Relaxed structures from a DFT study of an adlayer of CH on Mo(111)

They can include metastable forms and reference structures, such as a clean host or a free molecule. Learned potentials proposed many of the starting structures, and made any amorphous part.

A slab (C8H8Mo84), relaxed in rev-vdW-DF2 with the first 42 atoms held:
100
Lattice="11.7814 0 0 -5.8907 10.203 0 0 0 27.5" pbc="T T F"
Mo 9.257 0.486 6
Mo 1.683 1.943 6
Mo 5.891 3.401 6
Mo -1.683 4.859 6
Mo 2.525 6.316 6
Mo 6.732 7.774 6
Mo -0.841 9.231 6
Mo 6.732 0.972 6.909
Mo -0.841 2.429 6.909
Mo 3.366 3.887 6.909
Mo 7.574 5.344 6.909
Mo 0 6.802 6.909
Mo 4.208 8.26 6.909
Mo -3.366 9.717 6.909
Mo 0 0 7.818
Mo 4.208 1.458 7.818
Mo 8.415 2.915 7.818
Mo 0.842 4.373 7.818
Mo 5.049 5.83 7.818
Mo -2.525 7.288 7.818
Mo 1.683 8.745 7.818
Mo 9.257 0.486 8.727
Mo 1.683 1.943 8.727
Mo 5.891 3.401 8.727
Mo -1.683 4.859 8.727
Mo 2.525 6.316 8.727
Mo 6.732 7.774 8.727
Mo -0.841 9.231 8.727
Mo 6.732 0.972 9.636
Mo -0.841 2.429 9.636
Mo 3.366 3.887 9.636
Mo 7.574 5.344 9.636
Mo 0 6.802 9.636
Mo 4.208 8.26 9.636
Mo -3.366 9.717 9.636
Mo 0 0 10.545
Mo 4.208 1.458 10.545
Mo 8.415 2.915 10.545
Mo 0.842 4.373 10.545
Mo 5.049 5.83 10.545
Mo -2.525 7.288 10.545
Mo 1.683 8.745 10.545
Mo 9.255 0.487 11.458
Mo 1.686 1.943 11.464
Mo 5.89 3.401 11.476
Mo -1.683 4.854 11.46
Mo 2.516 6.318 11.452
Mo 6.732 7.773 11.456
Mo -0.84 9.238 11.454
Mo 6.72 0.964 12.392
Mo -0.839 2.423 12.375
Mo 3.367 3.88 12.384
Mo 7.565 5.337 12.385
Mo -0.014 6.798 12.374
Mo 4.205 8.258 12.367
Mo -3.367 9.705 12.382
Mo 0.019 0.009 13.324
Mo 4.222 1.482 13.33
Mo 8.437 2.911 13.324
Mo 0.85 4.392 13.322
Mo 5.045 5.851 13.312
Mo -2.514 7.292 13.317
Mo 1.693 8.765 13.316
Mo 9.225 0.442 14.233
Mo -1.725 4.82 14.241
Mo 2.476 6.292 14.221
Mo 6.697 7.721 14.234
Mo -0.894 9.191 14.243
Mo 1.655 1.886 14.255
Mo 5.844 3.377 14.259
Mo -0.779 2.485 15.031
Mo 3.372 3.987 15.039
Mo 7.595 5.359 15.009
Mo 0.042 6.866 15.034
Mo 4.248 8.314 15.027
Mo -3.322 9.759 15.045
Mo 6.771 1.01 15.085
Mo 0.771 4.329 15.84
Mo 4.926 5.839 15.834
Mo -2.592 7.197 15.834
Mo 1.629 8.676 15.84
Mo 5.836 10.13 15.838
Mo 4.129 1.446 15.85
Mo 8.422 2.844 15.853
C -0.223 9.889 16.245
C 9.939 1.212 16.28
C 2.309 2.706 16.28
C -1.044 5.618 16.278
C 3.127 7.099 16.297
C -4.415 8.492 16.272
C 6.245 2.639 16.447
C 6.516 4.081 16.392
H 9.572 0.884 17.27
H 1.965 2.369 17.276
H 6.172 4.605 17.336
H -1.341 5.227 17.268
H 2.797 6.708 17.277
H 7.037 8.136 17.267
H -0.587 9.618 17.255
H 5.678 2.338 17.37

A slab (C11H11Mo84), relaxed in rev-vdW-DF2 with the first 42 atoms held:
106
Lattice="11.7814 0 0 -5.8907 10.203 0 0 0 27.5" pbc="T T F"
Mo 9.257 0.486 6
Mo 1.683 1.943 6
Mo 5.891 3.401 6
Mo -1.683 4.859 6
Mo 2.525 6.316 6
Mo 6.732 7.774 6
Mo -0.841 9.231 6
Mo 6.732 0.972 6.909
Mo -0.841 2.429 6.909
Mo 3.366 3.887 6.909
Mo 7.574 5.344 6.909
Mo 0 6.802 6.909
Mo 4.208 8.26 6.909
Mo -3.366 9.717 6.909
Mo 0 0 7.818
Mo 4.208 1.458 7.818
Mo 8.415 2.915 7.818
Mo 0.842 4.373 7.818
Mo 5.049 5.83 7.818
Mo -2.525 7.288 7.818
Mo 1.683 8.745 7.818
Mo 9.257 0.486 8.727
Mo 1.683 1.943 8.727
Mo 5.891 3.401 8.727
Mo -1.683 4.859 8.727
Mo 2.525 6.316 8.727
Mo 6.732 7.774 8.727
Mo -0.841 9.231 8.727
Mo 6.732 0.972 9.636
Mo -0.841 2.429 9.636
Mo 3.366 3.887 9.636
Mo 7.574 5.344 9.636
Mo 0 6.802 9.636
Mo 4.208 8.26 9.636
Mo -3.366 9.717 9.636
Mo 0 0 10.545
Mo 4.208 1.458 10.545
Mo 8.415 2.915 10.545
Mo 0.842 4.373 10.545
Mo 5.049 5.83 10.545
Mo -2.525 7.288 10.545
Mo 1.683 8.745 10.545
Mo 9.287 0.485 11.434
Mo 5.884 3.404 11.431
Mo -0.854 9.225 11.439
Mo 1.685 1.96 11.479
Mo -1.692 4.887 11.452
Mo 2.523 6.3 11.47
Mo 6.736 7.763 11.49
Mo 6.743 0.982 12.283
Mo -0.855 2.462 12.347
Mo 3.341 3.869 12.421
Mo 7.562 5.337 12.382
Mo 0.003 6.816 12.405
Mo 4.22 8.228 12.395
Mo -3.369 9.726 12.427
Mo 4.253 1.446 13.287
Mo 8.443 2.951 13.313
Mo 0.806 4.424 13.324
Mo 5.039 5.787 13.317
Mo -2.575 7.302 13.329
Mo 1.71 8.746 13.263
Mo -5.854 10.2 13.295
Mo 9.297 0.483 14.087
Mo 5.924 3.342 14.113
Mo -0.769 9.283 14.149
Mo 1.547 1.99 14.214
Mo -1.767 4.873 14.218
Mo 2.471 6.261 14.271
Mo 6.679 7.655 14.366
Mo 6.94 1.001 14.966
Mo 4.211 8.31 15.029
Mo -0.878 2.453 15.094
Mo -0.096 6.992 15.133
Mo -3.206 9.936 15.147
Mo 3.44 3.653 15.155
Mo 7.784 4.35 15.759
Mo 0.655 4.605 15.813
Mo -2.79 7.24 15.841
Mo 5.037 5.657 15.867
Mo 1.767 8.796 15.859
Mo 5.819 10.191 15.908
Mo 4.691 1.303 16.014
C 2.638 1.77 16.074
C 7.065 6.237 16.132
C 5.365 3.496 16.221
C -4.49 8.735 16.228
C -1.458 8.958 16.171
C 2.782 5.43 16.309
C -1.289 5.6 16.253
C 3.171 6.867 16.355
Mo 8.866 1.585 16.657
C 7.18 0.309 16.994
C 10.901 1.467 17.064
H 2.235 1.868 17.108
H 5.643 3.141 17.242
H 2.164 5.167 17.235
H 6.68 6.486 17.171
H -1.033 9.14 17.18
C 8.296 3.342 17.338
H -1.552 5.328 17.294
H 2.802 7.356 17.307
H -4.748 8.533 17.295
H 6.673 0.347 17.979
H -0.564 1.808 18.068
H 8.334 3.649 18.401

A slab (C11H11Mo84), relaxed in rev-vdW-DF2 with the first 42 atoms held:
106
Lattice="11.7814 0 0 -5.8907 10.203 0 0 0 27.5" pbc="T T F"
Mo 9.257 0.486 6
Mo 1.683 1.943 6
Mo 5.891 3.401 6
Mo -1.683 4.859 6
Mo 2.525 6.316 6
Mo 6.732 7.774 6
Mo -0.841 9.231 6
Mo 6.732 0.972 6.909
Mo -0.841 2.429 6.909
Mo 3.366 3.887 6.909
Mo 7.574 5.344 6.909
Mo 0 6.802 6.909
Mo 4.208 8.26 6.909
Mo -3.366 9.717 6.909
Mo 0 0 7.818
Mo 4.208 1.458 7.818
Mo 8.415 2.915 7.818
Mo 0.842 4.373 7.818
Mo 5.049 5.83 7.818
Mo -2.525 7.288 7.818
Mo 1.683 8.745 7.818
Mo 9.257 0.486 8.727
Mo 1.683 1.943 8.727
Mo 5.891 3.401 8.727
Mo -1.683 4.859 8.727
Mo 2.525 6.316 8.727
Mo 6.732 7.774 8.727
Mo -0.841 9.231 8.727
Mo 6.732 0.972 9.636
Mo -0.841 2.429 9.636
Mo 3.366 3.887 9.636
Mo 7.574 5.344 9.636
Mo 0 6.802 9.636
Mo 4.208 8.26 9.636
Mo -3.366 9.717 9.636
Mo 0 0 10.545
Mo 4.208 1.458 10.545
Mo 8.415 2.915 10.545
Mo 0.842 4.373 10.545
Mo 5.049 5.83 10.545
Mo -2.525 7.288 10.545
Mo 1.683 8.745 10.545
Mo 9.298 0.478 11.429
Mo 5.893 3.425 11.448
Mo -0.861 9.218 11.421
Mo 1.671 1.968 11.476
Mo -1.7 4.878 11.496
Mo 2.524 6.292 11.47
Mo 6.743 7.762 11.497
Mo 6.735 0.965 12.186
Mo -0.861 2.474 12.402
Mo 3.354 3.877 12.429
Mo -0.009 6.801 12.401
Mo 4.242 8.221 12.387
Mo -3.383 9.743 12.417
Mo 7.591 5.352 12.487
Mo 4.199 1.468 13.243
Mo 1.742 8.7 13.218
Mo 0.047 0.012 13.309
Mo 8.431 2.866 13.279
Mo 5.041 5.791 13.343
Mo -2.571 7.345 13.337
Mo 0.822 4.423 13.368
Mo 9.301 0.454 14.117
Mo -0.885 9.269 14.128
Mo 1.575 2.012 14.246
Mo 5.925 3.293 14.179
Mo 2.504 6.254 14.265
Mo -1.726 4.98 14.369
Mo 6.709 7.714 14.433
Mo 6.744 0.784 14.726
Mo 4.192 8.315 14.999
Mo -0.958 2.542 15.102
Mo 0.001 7.126 15.102
Mo 3.451 3.685 15.198
Mo -3.154 10.012 15.216
Mo 7.643 4.791 15.342
Mo 1.756 8.797 15.821
Mo 5.867 10.172 15.798
Mo 0.677 4.654 15.87
Mo 4.959 5.752 15.895
Mo -2.759 7.362 15.878
Mo 4.788 1.45 16.114
C 2.668 1.815 16.145
C 9.383 3.839 16.139
Mo 8.182 2.121 16.156
C 6.99 6.468 16.248
C -1.419 8.97 16.217
C 9.974 0.972 16.264
C 5.398 3.643 16.292
C 2.751 5.476 16.348
C -1.053 5.885 16.319
C -4.419 8.805 16.34
C 3.131 6.919 16.374
C 6.771 0.717 16.873
H 2.217 1.885 17.16
H -2.154 4.065 17.201
H -0.922 9.142 17.187
H 9.562 0.728 17.282
H 2.156 5.208 17.291
H -1.493 5.825 17.339
H 6.521 6.627 17.264
H 2.721 7.427 17.305
H 5.681 3.466 17.354
H -4.706 8.594 17.393
H 0.784 10.174 17.694

A slab (C11H11Mo84), relaxed in rev-vdW-DF2 with the first 42 atoms held:
106
Lattice="11.7814 0 0 -5.8907 10.203 0 0 0 27.5" pbc="T T F"
Mo 9.257 0.486 6
Mo 1.683 1.943 6
Mo 5.891 3.401 6
Mo -1.683 4.859 6
Mo 2.525 6.316 6
Mo 6.732 7.774 6
Mo -0.841 9.231 6
Mo 6.732 0.972 6.909
Mo -0.841 2.429 6.909
Mo 3.366 3.887 6.909
Mo 7.574 5.344 6.909
Mo 0 6.802 6.909
Mo 4.208 8.26 6.909
Mo -3.366 9.717 6.909
Mo 0 0 7.818
Mo 4.208 1.458 7.818
Mo 8.415 2.915 7.818
Mo 0.842 4.373 7.818
Mo 5.049 5.83 7.818
Mo -2.525 7.288 7.818
Mo 1.683 8.745 7.818
Mo 9.257 0.486 8.727
Mo 1.683 1.943 8.727
Mo 5.891 3.401 8.727
Mo -1.683 4.859 8.727
Mo 2.525 6.316 8.727
Mo 6.732 7.774 8.727
Mo -0.841 9.231 8.727
Mo 6.732 0.972 9.636
Mo -0.841 2.429 9.636
Mo 3.366 3.887 9.636
Mo 7.574 5.344 9.636
Mo 0 6.802 9.636
Mo 4.208 8.26 9.636
Mo -3.366 9.717 9.636
Mo 0 0 10.545
Mo 4.208 1.458 10.545
Mo 8.415 2.915 10.545
Mo 0.842 4.373 10.545
Mo 5.049 5.83 10.545
Mo -2.525 7.288 10.545
Mo 1.683 8.745 10.545
Mo 9.298 0.478 11.429
Mo 5.893 3.425 11.448
Mo -0.861 9.217 11.422
Mo 1.671 1.969 11.476
Mo -1.7 4.878 11.496
Mo 2.525 6.292 11.47
Mo 6.743 7.763 11.497
Mo 6.735 0.965 12.185
Mo -0.861 2.474 12.403
Mo 3.355 3.877 12.429
Mo -0.009 6.801 12.402
Mo 4.242 8.222 12.387
Mo -3.383 9.743 12.417
Mo 7.591 5.352 12.487
Mo 4.198 1.468 13.243
Mo 1.742 8.7 13.218
Mo 0.047 0.012 13.309
Mo 8.431 2.867 13.279
Mo 5.042 5.792 13.343
Mo -2.573 7.345 13.338
Mo 0.822 4.423 13.368
Mo 9.301 0.455 14.117
Mo -0.885 9.269 14.127
Mo 1.575 2.012 14.246
Mo 5.924 3.292 14.178
Mo 2.505 6.254 14.266
Mo -1.726 4.981 14.368
Mo 6.708 7.714 14.433
Mo 6.745 0.784 14.725
Mo 4.191 8.314 14.998
Mo -0.958 2.543 15.103
Mo 0.001 7.126 15.101
Mo 3.454 3.684 15.2
Mo -3.156 10.014 15.217
Mo 7.642 4.793 15.341
Mo 1.756 8.796 15.82
Mo 5.865 10.173 15.798
Mo 0.678 4.655 15.871
Mo 4.96 5.751 15.896
Mo -2.759 7.365 15.879
Mo 4.786 1.444 16.112
C 2.666 1.817 16.147
C 9.383 3.842 16.139
Mo 8.179 2.125 16.154
C 6.99 6.47 16.247
C -1.421 8.977 16.218
C 9.971 0.974 16.264
C 5.405 3.644 16.291
C 2.752 5.475 16.348
C -1.052 5.886 16.32
C -4.421 8.806 16.34
C 3.133 6.918 16.375
C 6.771 0.718 16.871
H 2.215 1.885 17.161
H -2.156 4.069 17.202
H -0.92 9.145 17.187
H 9.566 0.725 17.283
H 2.158 5.207 17.292
H -1.491 5.825 17.34
H 6.521 6.628 17.264
H 2.722 7.427 17.306
H 5.684 3.461 17.352
H -4.709 8.596 17.393
H 0.794 10.168 17.688

A slab (C11H11Mo84), relaxed in rev-vdW-DF2 with the first 42 atoms held:
106
Lattice="11.7814 0 0 -5.8907 10.203 0 0 0 27.5" pbc="T T F"
Mo 9.257 0.486 6
Mo 1.683 1.943 6
Mo 5.891 3.401 6
Mo -1.683 4.859 6
Mo 2.525 6.316 6
Mo 6.732 7.774 6
Mo -0.841 9.231 6
Mo 6.732 0.972 6.909
Mo -0.841 2.429 6.909
Mo 3.366 3.887 6.909
Mo 7.574 5.344 6.909
Mo 0 6.802 6.909
Mo 4.208 8.26 6.909
Mo -3.366 9.717 6.909
Mo 0 0 7.818
Mo 4.208 1.458 7.818
Mo 8.415 2.915 7.818
Mo 0.842 4.373 7.818
Mo 5.049 5.83 7.818
Mo -2.525 7.288 7.818
Mo 1.683 8.745 7.818
Mo 9.257 0.486 8.727
Mo 1.683 1.943 8.727
Mo 5.891 3.401 8.727
Mo -1.683 4.859 8.727
Mo 2.525 6.316 8.727
Mo 6.732 7.774 8.727
Mo -0.841 9.231 8.727
Mo 6.732 0.972 9.636
Mo -0.841 2.429 9.636
Mo 3.366 3.887 9.636
Mo 7.574 5.344 9.636
Mo 0 6.802 9.636
Mo 4.208 8.26 9.636
Mo -3.366 9.717 9.636
Mo 0 0 10.545
Mo 4.208 1.458 10.545
Mo 8.415 2.915 10.545
Mo 0.842 4.373 10.545
Mo 5.049 5.83 10.545
Mo -2.525 7.288 10.545
Mo 1.683 8.745 10.545
Mo 9.302 0.484 11.426
Mo 5.882 3.429 11.432
Mo -0.869 9.203 11.415
Mo 1.668 1.964 11.486
Mo -1.691 4.872 11.498
Mo 2.52 6.29 11.47
Mo 6.744 7.783 11.507
Mo 6.742 0.947 12.173
Mo -0.841 2.464 12.435
Mo 3.342 3.869 12.428
Mo -0.012 6.799 12.401
Mo 4.239 8.24 12.397
Mo -3.392 9.739 12.441
Mo 7.583 5.363 12.455
Mo 4.221 1.442 13.222
Mo 8.407 2.857 13.233
Mo 1.734 8.699 13.198
Mo 0.041 0.028 13.325
Mo 5.042 5.812 13.331
Mo 0.834 4.413 13.393
Mo -2.584 7.32 13.358
Mo 9.308 0.455 14.148
Mo 5.905 3.321 14.115
Mo -0.878 9.236 14.11
Mo 2.533 6.299 14.278
Mo 1.605 1.993 14.364
Mo -1.701 5 14.356
Mo 6.695 7.798 14.509
Mo 6.764 0.76 14.694
Mo 4.145 8.294 15.021
Mo 7.567 4.96 15.146
Mo 0.066 7.102 15.104
Mo -1.222 2.618 15.224
Mo 3.502 3.646 15.159
Mo -3.081 9.967 15.231
Mo -0.003 0.129 15.819
Mo 4.987 5.801 15.831
Mo 1.778 8.826 15.784
Mo 0.836 4.506 15.898
Mo -2.755 7.362 15.902
C 2.96 1.731 16.109
Mo 8.012 2.244 16.132
C 9.177 3.976 16.132
Mo 5.015 1.55 16.195
C 0.514 2.39 16.241
C 2.822 5.333 16.245
C -1.337 8.854 16.217
C 9.74 0.938 16.251
C 5.62 3.603 16.278
C -0.871 5.787 16.308
C 6.99 6.521 16.322
C -4.448 8.911 16.375
C 6.804 0.668 16.89
H 9.704 0.443 17.25
H 2.617 1.792 17.171
H -2.39 4.24 17.19
H -0.846 9.095 17.176
H 0.808 2.027 17.253
H 5.68 3.984 17.327
H -1.303 5.688 17.324
H 2.772 5.741 17.279
H 6.681 6.734 17.373
H -4.631 8.671 17.441
H 1.014 10.044 17.641

A slab (C12H12Mo84), relaxed in rev-vdW-DF2 with the first 42 atoms held:
108
Lattice="11.7814 0 0 -5.8907 10.203 0 0 0 27.5" pbc="T T F"
Mo 9.257 0.486 6
Mo 1.683 1.943 6
Mo 5.891 3.401 6
Mo -1.683 4.859 6
Mo 2.525 6.316 6
Mo 6.732 7.774 6
Mo -0.841 9.231 6
Mo 6.732 0.972 6.909
Mo -0.841 2.429 6.909
Mo 3.366 3.887 6.909
Mo 7.574 5.344 6.909
Mo 0 6.802 6.909
Mo 4.208 8.26 6.909
Mo -3.366 9.717 6.909
Mo 0 0 7.818
Mo 4.208 1.458 7.818
Mo 8.415 2.915 7.818
Mo 0.842 4.373 7.818
Mo 5.049 5.83 7.818
Mo -2.525 7.288 7.818
Mo 1.683 8.745 7.818
Mo 9.257 0.486 8.727
Mo 1.683 1.943 8.727
Mo 5.891 3.401 8.727
Mo -1.683 4.859 8.727
Mo 2.525 6.316 8.727
Mo 6.732 7.774 8.727
Mo -0.841 9.231 8.727
Mo 6.732 0.972 9.636
Mo -0.841 2.429 9.636
Mo 3.366 3.887 9.636
Mo 7.574 5.344 9.636
Mo 0 6.802 9.636
Mo 4.208 8.26 9.636
Mo -3.366 9.717 9.636
Mo 0 0 10.545
Mo 4.208 1.458 10.545
Mo 8.415 2.915 10.545
Mo 0.842 4.373 10.545
Mo 5.049 5.83 10.545
Mo -2.525 7.288 10.545
Mo 1.683 8.745 10.545
Mo 9.301 0.478 11.426
Mo 5.886 3.43 11.432
Mo -0.861 9.204 11.418
Mo 1.672 1.964 11.483
Mo -1.694 4.874 11.495
Mo 2.521 6.291 11.477
Mo 6.748 7.778 11.499
Mo 6.74 0.948 12.169
Mo -0.848 2.461 12.427
Mo 3.338 3.876 12.429
Mo -0.007 6.792 12.41
Mo 4.239 8.231 12.402
Mo -3.389 9.747 12.444
Mo 7.587 5.368 12.462
Mo 4.22 1.456 13.227
Mo 8.407 2.864 13.239
Mo 1.743 8.684 13.219
Mo 0.044 0.032 13.308
Mo 5.048 5.821 13.327
Mo -2.57 7.33 13.35
Mo 0.821 4.4 13.375
Mo 9.299 0.439 14.133
Mo 5.887 3.31 14.092
Mo -0.876 9.244 14.117
Mo 2.504 6.253 14.297
Mo 1.617 2.001 14.354
Mo -1.703 4.993 14.362
Mo 6.717 7.784 14.465
Mo 6.759 0.762 14.691
Mo 4.205 8.302 15.021
Mo 0.015 7.116 15.117
Mo -1.214 2.583 15.216
Mo 3.499 3.748 15.151
Mo 7.552 4.91 15.188
Mo -3.064 9.994 15.246
Mo 0.017 0.122 15.803
Mo 1.769 8.783 15.825
Mo 0.723 4.458 15.883
Mo 4.998 5.785 15.899
Mo -2.761 7.339 15.901
C 2.985 1.784 16.09
Mo 8.021 2.221 16.131
C 9.195 3.94 16.125
C 9.745 0.898 16.242
Mo 5.031 1.606 16.191
C -1.345 8.824 16.221
C 0.522 2.362 16.257
C 5.701 3.65 16.291
C -0.95 5.81 16.308
C 7.02 6.516 16.296
C -4.435 8.9 16.349
C 2.786 5.468 16.383
C 3.162 6.908 16.41
C 6.779 0.604 16.846
H 9.718 0.407 17.243
H 0.808 1.914 17.239
H 2.65 1.851 17.155
H -2.382 4.197 17.188
H -0.872 9.1 17.176
H 2.2 5.185 17.319
H -1.395 5.717 17.321
H 6.548 6.71 17.299
H 2.753 7.419 17.337
H 5.694 3.853 17.391
H -4.626 8.643 17.41
H 0.952 10.007 17.628

A slab (C12H12Mo84), relaxed in rev-vdW-DF2 with the first 42 atoms held:
108
Lattice="11.7814 0 0 -5.8907 10.203 0 0 0 27.5" pbc="T T F"
Mo 9.257 0.486 6
Mo 1.683 1.943 6
Mo 5.891 3.401 6
Mo -1.683 4.859 6
Mo 2.525 6.316 6
Mo 6.732 7.774 6
Mo -0.841 9.231 6
Mo 6.732 0.972 6.909
Mo -0.841 2.429 6.909
Mo 3.366 3.887 6.909
Mo 7.574 5.344 6.909
Mo 0 6.802 6.909
Mo 4.208 8.26 6.909
Mo -3.366 9.717 6.909
Mo 0 0 7.818
Mo 4.208 1.458 7.818
Mo 8.415 2.915 7.818
Mo 0.842 4.373 7.818
Mo 5.049 5.83 7.818
Mo -2.525 7.288 7.818
Mo 1.683 8.745 7.818
Mo 9.257 0.486 8.727
Mo 1.683 1.943 8.727
Mo 5.891 3.401 8.727
Mo -1.683 4.859 8.727
Mo 2.525 6.316 8.727
Mo 6.732 7.774 8.727
Mo -0.841 9.231 8.727
Mo 6.732 0.972 9.636
Mo -0.841 2.429 9.636
Mo 3.366 3.887 9.636
Mo 7.574 5.344 9.636
Mo 0 6.802 9.636
Mo 4.208 8.26 9.636
Mo -3.366 9.717 9.636
Mo 0 0 10.545
Mo 4.208 1.458 10.545
Mo 8.415 2.915 10.545
Mo 0.842 4.373 10.545
Mo 5.049 5.83 10.545
Mo -2.525 7.288 10.545
Mo 1.683 8.745 10.545
Mo 9.301 0.478 11.426
Mo 5.886 3.43 11.432
Mo -0.861 9.204 11.418
Mo 1.672 1.964 11.483
Mo -1.694 4.874 11.495
Mo 2.521 6.292 11.477
Mo 6.748 7.778 11.5
Mo 6.74 0.948 12.169
Mo -0.848 2.461 12.427
Mo 3.339 3.876 12.428
Mo -0.007 6.792 12.41
Mo 4.239 8.232 12.403
Mo -3.389 9.747 12.444
Mo 7.587 5.368 12.461
Mo 4.22 1.456 13.227
Mo 8.407 2.863 13.239
Mo 1.743 8.684 13.219
Mo 0.044 0.032 13.308
Mo 5.048 5.822 13.326
Mo -2.57 7.33 13.35
Mo 0.821 4.4 13.376
Mo 9.299 0.44 14.133
Mo 5.887 3.311 14.092
Mo -0.875 9.244 14.117
Mo 2.504 6.253 14.297
Mo 1.617 2.001 14.354
Mo -1.702 4.992 14.361
Mo 6.718 7.784 14.465
Mo 6.759 0.763 14.692
Mo 4.204 8.302 15.022
Mo 3.499 3.749 15.149
Mo 0.015 7.115 15.116
Mo -1.214 2.583 15.216
Mo 7.552 4.911 15.187
Mo -3.064 9.993 15.245
Mo 0.017 0.122 15.803
Mo 1.768 8.783 15.824
Mo 0.723 4.457 15.883
Mo 4.998 5.786 15.899
Mo -2.761 7.338 15.902
C 2.987 1.784 16.088
Mo 8.019 2.223 16.131
C 9.196 3.94 16.123
C 9.745 0.898 16.242
Mo 5.033 1.609 16.192
C -1.345 8.822 16.22
C 0.522 2.361 16.257
C 5.706 3.649 16.291
C -0.949 5.809 16.308
C 7.019 6.517 16.295
C -4.435 8.9 16.349
C 2.787 5.468 16.384
C 3.163 6.908 16.411
C 6.779 0.604 16.846
H 9.711 0.408 17.244
H 0.808 1.912 17.239
H 2.652 1.85 17.154
H -2.381 4.196 17.186
H -0.872 9.101 17.174
H 2.201 5.184 17.32
H -1.396 5.718 17.321
H 6.547 6.71 17.299
H 2.756 7.418 17.34
H 5.692 3.864 17.39
H -4.625 8.642 17.411
H 0.951 10.006 17.628

A slab (C12H12Mo84), relaxed in rev-vdW-DF2 with the first 42 atoms held:
108
Lattice="11.7814 0 0 -5.8907 10.203 0 0 0 27.5" pbc="T T F"
Mo 9.257 0.486 6
Mo 1.683 1.943 6
Mo 5.891 3.401 6
Mo -1.683 4.859 6
Mo 2.525 6.316 6
Mo 6.732 7.774 6
Mo -0.841 9.231 6
Mo 6.732 0.972 6.909
Mo -0.841 2.429 6.909
Mo 3.366 3.887 6.909
Mo 7.574 5.344 6.909
Mo 0 6.802 6.909
Mo 4.208 8.26 6.909
Mo -3.366 9.717 6.909
Mo 0 0 7.818
Mo 4.208 1.458 7.818
Mo 8.415 2.915 7.818
Mo 0.842 4.373 7.818
Mo 5.049 5.83 7.818
Mo -2.525 7.288 7.818
Mo 1.683 8.745 7.818
Mo 9.257 0.486 8.727
Mo 1.683 1.943 8.727
Mo 5.891 3.401 8.727
Mo -1.683 4.859 8.727
Mo 2.525 6.316 8.727
Mo 6.732 7.774 8.727
Mo -0.841 9.231 8.727
Mo 6.732 0.972 9.636
Mo -0.841 2.429 9.636
Mo 3.366 3.887 9.636
Mo 7.574 5.344 9.636
Mo 0 6.802 9.636
Mo 4.208 8.26 9.636
Mo -3.366 9.717 9.636
Mo 0 0 10.545
Mo 4.208 1.458 10.545
Mo 8.415 2.915 10.545
Mo 0.842 4.373 10.545
Mo 5.049 5.83 10.545
Mo -2.525 7.288 10.545
Mo 1.683 8.745 10.545
Mo 9.282 0.488 11.434
Mo 5.882 3.402 11.44
Mo -0.848 9.208 11.443
Mo 1.675 1.951 11.474
Mo -1.687 4.882 11.474
Mo 2.524 6.305 11.478
Mo 6.731 7.789 11.483
Mo 6.747 0.941 12.242
Mo 7.556 5.381 12.334
Mo -0.853 2.462 12.376
Mo 3.303 3.857 12.42
Mo -0.001 6.816 12.394
Mo 4.23 8.22 12.401
Mo -3.376 9.726 12.428
Mo 4.222 1.415 13.252
Mo 0.826 4.426 13.347
Mo 5.028 5.773 13.31
Mo 1.72 8.715 13.289
Mo -5.863 10.194 13.332
Mo 8.357 2.928 13.354
Mo -2.539 7.348 13.361
Mo 9.35 0.411 14.1
Mo 5.807 3.342 14.074
Mo -0.751 9.259 14.213
Mo 1.518 2.023 14.308
Mo -1.676 4.999 14.28
Mo 2.536 6.3 14.294
Mo 6.683 7.774 14.398
Mo 6.943 0.982 14.827
Mo 7.589 5.189 14.898
Mo -1.173 2.534 14.967
Mo 4.217 8.125 15.084
Mo 3.445 3.563 15.221
Mo -3.229 9.938 15.159
Mo 0.119 7.043 15.28
C 8.883 3.643 15.489
Mo -0.032 0.151 15.873
Mo 0.811 4.497 15.861
Mo 5.078 5.604 15.858
Mo -2.703 7.371 15.907
Mo 4.802 1.234 16.099
C 2.774 1.685 16.065
Mo 1.837 9.029 16.08
C 2.795 5.285 16.213
C -1.545 9.265 16.248
C 3.824 9.852 16.226
C 0.325 2.257 16.294
C -1.129 5.721 16.258
C -4.515 8.802 16.308
C 7.045 6.462 16.396
Mo 7.072 2.959 16.46
H 9.147 3.212 16.56
C 5.067 3.421 16.696
C 6.885 0.886 16.91
H 2.495 1.764 17.14
C 0.95 7.59 17.061
H 9.463 0.048 17.237
H -1.454 5.314 17.237
H 2.895 5.739 17.224
H 0.752 2.45 17.303
H -1.176 9.079 17.276
H -4.784 8.671 17.375
H 6.839 6.677 17.46
H 4.742 3.391 17.773
H 7.22 0.476 17.888
H 0.928 7.097 18.048
